Relaxed structures from a DFT study of an adlayer of atomic I on Pt(111)

They can include metastable forms and reference structures, such as a clean host or a free molecule. Learned potentials proposed many of the starting structures, and made any amorphous part.

A slab (I10Pt76), relaxed in rev-vdW-DF2 with the first 38 atoms held:
86
Lattice="12.1874 0 0 -6.0937 10.5546 0 0 0 22.5" pbc="T T F"
Pt 0 0 6
Pt 4.811 0.555 6
Pt 9.622 1.111 6
Pt 2.245 1.667 6
Pt 7.056 2.222 6
Pt -0.321 2.777 6
Pt 4.49 3.333 6
Pt 9.301 3.889 6
Pt 1.924 4.444 6
Pt 6.735 5 6
Pt -0.641 5.555 6
Pt 4.169 6.111 6
Pt -3.207 6.666 6
Pt 1.604 7.222 6
Pt 6.414 7.777 6
Pt -0.962 8.333 6
Pt 3.849 8.888 6
Pt -3.528 9.444 6
Pt 1.283 9.999 6
Pt 3.207 0.37 8.283
Pt 8.018 0.926 8.283
Pt 0.641 1.481 8.283
Pt 5.452 2.037 8.283
Pt 10.263 2.592 8.283
Pt 2.886 3.148 8.283
Pt 7.697 3.703 8.283
Pt 0.321 4.259 8.283
Pt 5.132 4.814 8.283
Pt -2.245 5.37 8.283
Pt 2.566 5.925 8.283
Pt 7.377 6.481 8.283
Pt 0 7.036 8.283
Pt 4.811 7.592 8.283
Pt -2.566 8.147 8.283
Pt 2.245 8.703 8.283
Pt -5.132 9.258 8.283
Pt -0.321 9.814 8.283
Pt 4.49 10.369 8.283
Pt 3.855 1.858 10.508
Pt 8.678 2.418 10.538
Pt 1.288 2.968 10.499
Pt -1.29 4.068 10.525
Pt -1.607 6.881 10.512
Pt 3.181 7.397 10.549
Pt 5.455 9.078 10.544
Pt -1.914 9.649 10.549
Pt 1.607 0.149 10.585
Pt 6.444 0.718 10.55
Pt 11.24 1.279 10.57
Pt 6.1 3.523 10.553
Pt 3.535 4.641 10.601
Pt 8.33 5.172 10.562
Pt 0.951 5.748 10.551
Pt 5.778 6.282 10.552
Pt -4.179 7.949 10.582
Pt 0.642 8.514 10.64
Pt 2.892 10.165 10.579
Pt 4.808 0.572 12.815
Pt 9.638 1.071 12.836
Pt 2.244 1.685 12.774
Pt 7.048 2.224 12.791
Pt -0.32 2.754 12.805
Pt -0.591 5.588 12.756
Pt -3.234 6.719 12.8
Pt 6.478 7.806 12.836
Pt 3.814 8.924 12.818
Pt 4.471 3.365 12.859
Pt 9.288 3.848 12.863
Pt 1.931 4.447 12.853
Pt 4.132 6.063 12.85
Pt -0.961 8.38 12.897
Pt -3.533 9.512 12.912
Pt 0.019 0.017 12.962
Pt 6.727 5.01 12.95
Pt 1.576 7.213 12.972
Pt 1.282 9.995 12.989
I 4.792 7.622 14.896
I -2.09 5.491 14.955
I 4.702 1.975 15.123
I 8.809 2.176 15.105
I 1.057 3.308 15.113
I -2.383 8.991 15.264
I 0.027 0.06 15.638
I 1.358 6.8 15.628
I 6.679 5.002 15.671
I 1.526 9.967 15.667

A slab (I10Pt76), relaxed in rev-vdW-DF2 with the first 38 atoms held:
86
Lattice="12.1874 0 0 -6.0937 10.5546 0 0 0 22.5" pbc="T T F"
Pt 0 0 6
Pt 4.811 0.555 6
Pt 9.622 1.111 6
Pt 2.245 1.667 6
Pt 7.056 2.222 6
Pt -0.321 2.777 6
Pt 4.49 3.333 6
Pt 9.301 3.889 6
Pt 1.924 4.444 6
Pt 6.735 5 6
Pt -0.641 5.555 6
Pt 4.169 6.111 6
Pt -3.207 6.666 6
Pt 1.604 7.222 6
Pt 6.414 7.777 6
Pt -0.962 8.333 6
Pt 3.849 8.888 6
Pt -3.528 9.444 6
Pt 1.283 9.999 6
Pt 3.207 0.37 8.283
Pt 8.018 0.926 8.283
Pt 0.641 1.481 8.283
Pt 5.452 2.037 8.283
Pt 10.263 2.592 8.283
Pt 2.886 3.148 8.283
Pt 7.697 3.703 8.283
Pt 0.321 4.259 8.283
Pt 5.132 4.814 8.283
Pt -2.245 5.37 8.283
Pt 2.566 5.925 8.283
Pt 7.377 6.481 8.283
Pt 0 7.036 8.283
Pt 4.811 7.592 8.283
Pt -2.566 8.147 8.283
Pt 2.245 8.703 8.283
Pt -5.132 9.258 8.283
Pt -0.321 9.814 8.283
Pt 4.49 10.369 8.283
Pt 6.422 0.701 10.536
Pt 11.228 1.271 10.534
Pt 3.839 1.841 10.529
Pt 8.636 2.39 10.518
Pt 1.281 2.947 10.525
Pt 6.104 3.541 10.53
Pt -1.278 4.074 10.501
Pt -1.599 6.868 10.505
Pt 3.202 7.401 10.544
Pt 3.551 4.634 10.576
Pt 8.343 5.2 10.553
Pt 0.986 5.726 10.569
Pt 5.795 6.305 10.551
Pt -4.172 7.988 10.599
Pt 0.667 8.5 10.619
Pt 5.459 9.087 10.557
Pt -1.921 9.635 10.595
Pt 2.897 10.168 10.615
Pt 1.606 0.176 10.652
Pt 4.798 0.48 12.829
Pt 9.585 1.078 12.844
Pt 7.106 2.229 12.765
Pt -0.321 2.774 12.769
Pt 4.479 3.365 12.799
Pt 9.274 3.945 12.763
Pt -0.615 5.522 12.788
Pt 4.162 6.05 12.827
Pt -3.208 6.704 12.836
Pt 6.5 7.825 12.842
Pt 2.221 1.637 12.884
Pt 1.914 4.419 12.857
Pt 6.759 5.029 12.929
Pt -0.929 8.303 12.863
Pt 3.799 8.918 12.854
Pt 12.156 0.027 12.989
Pt 1.616 7.159 12.983
Pt -3.503 9.467 13.025
Pt 1.265 9.968 12.972
I 5.432 2.031 14.89
I 4.842 7.571 14.885
I 9.894 2.705 15.007
I -1.634 6.604 15
I 1.889 3.083 15.171
I 7.032 5.066 15.619
I 1.355 10.071 15.607
I 11.867 0.174 15.684
I 1.7 6.627 15.677
I -3.263 9.452 15.651

A slab (I10Pt76), relaxed in rev-vdW-DF2 with the first 38 atoms held:
86
Lattice="12.1874 0 0 -6.0937 10.5546 0 0 0 22.5" pbc="T T F"
Pt 0 0 6
Pt 4.811 0.555 6
Pt 9.622 1.111 6
Pt 2.245 1.667 6
Pt 7.056 2.222 6
Pt -0.321 2.777 6
Pt 4.49 3.333 6
Pt 9.301 3.889 6
Pt 1.924 4.444 6
Pt 6.735 5 6
Pt -0.641 5.555 6
Pt 4.169 6.111 6
Pt -3.207 6.666 6
Pt 1.604 7.222 6
Pt 6.414 7.777 6
Pt -0.962 8.333 6
Pt 3.849 8.888 6
Pt -3.528 9.444 6
Pt 1.283 9.999 6
Pt 3.207 0.37 8.283
Pt 8.018 0.926 8.283
Pt 0.641 1.481 8.283
Pt 5.452 2.037 8.283
Pt 10.263 2.592 8.283
Pt 2.886 3.148 8.283
Pt 7.697 3.703 8.283
Pt 0.321 4.259 8.283
Pt 5.132 4.814 8.283
Pt -2.245 5.37 8.283
Pt 2.566 5.925 8.283
Pt 7.377 6.481 8.283
Pt 0 7.036 8.283
Pt 4.811 7.592 8.283
Pt -2.566 8.147 8.283
Pt 2.245 8.703 8.283
Pt -5.132 9.258 8.283
Pt -0.321 9.814 8.283
Pt 4.49 10.369 8.283
Pt 3.854 1.857 10.508
Pt 8.678 2.418 10.538
Pt 1.288 2.968 10.499
Pt -1.29 4.069 10.524
Pt -1.607 6.881 10.512
Pt 3.181 7.398 10.549
Pt 5.455 9.078 10.544
Pt -1.915 9.649 10.549
Pt 1.607 0.15 10.586
Pt 6.443 0.717 10.55
Pt 11.239 1.279 10.57
Pt 6.099 3.523 10.552
Pt 3.534 4.641 10.601
Pt 8.33 5.172 10.562
Pt 0.951 5.748 10.551
Pt 5.777 6.282 10.552
Pt -4.18 7.95 10.581
Pt 0.641 8.514 10.639
Pt 2.892 10.165 10.58
Pt 4.807 0.571 12.815
Pt 9.637 1.071 12.837
Pt 2.243 1.685 12.775
Pt 7.047 2.224 12.789
Pt -0.321 2.754 12.804
Pt -0.592 5.588 12.757
Pt 4.132 6.064 12.85
Pt -3.234 6.718 12.8
Pt 6.477 7.807 12.836
Pt 3.814 8.924 12.818
Pt 4.47 3.365 12.857
Pt 9.287 3.848 12.863
Pt 1.93 4.448 12.853
Pt 6.726 5.01 12.95
Pt -0.962 8.379 12.896
Pt -3.534 9.511 12.911
Pt 0.018 0.017 12.962
Pt 1.576 7.213 12.971
Pt 1.282 9.994 12.99
I 4.791 7.621 14.895
I -2.09 5.489 14.957
I 4.707 1.977 15.122
I 8.811 2.175 15.107
I 1.06 3.307 15.112
I -2.383 8.992 15.263
I 0.024 0.06 15.638
I 1.354 6.807 15.629
I 6.68 5.005 15.67
I 1.535 9.966 15.668
